Relaxed structures from a DFT study of gaseous MoF5(NH2); name: amidopentafluoromolybdenum

They can include metastable forms and fragments. An ion may have rearranged or come apart. Learned potentials proposed many of the starting structures.

The cation of MoF5(NH2) (5 F, 2 H, 1 Mo and 1 N atoms, charge +1, doublet), relaxed in ωB97X-D3(BJ):
9
pbc="F F F"
Mo 0.364 0.373 -0.611
F 0.081 1.782 0.462
F 1.165 1.2 -1.951
F 0.386 -1.303 -1.247
F 1.8 -0.04 0.381
F -1.339 0.511 -1.157
N -0.646 -0.663 1.081
H -0.281 -1.501 1.543
H -1.53 -0.359 1.499

The anion of MoF5(NH2) (5 F, 2 H, 1 Mo and 1 N atoms, charge -1, doublet), relaxed in ωB97X-D3(BJ):
9
pbc="F F F"
Mo -0.238 -0.478 0.03
F 0.674 -1.023 1.571
F -1.586 0.346 1.109
F -1.294 -0.221 -1.494
F -1.108 -2.219 0.129
F 1.182 -1.158 -1.058
N 0.624 1.252 -0.074
H 1.479 1.418 -0.585
H 0.266 2.084 0.373
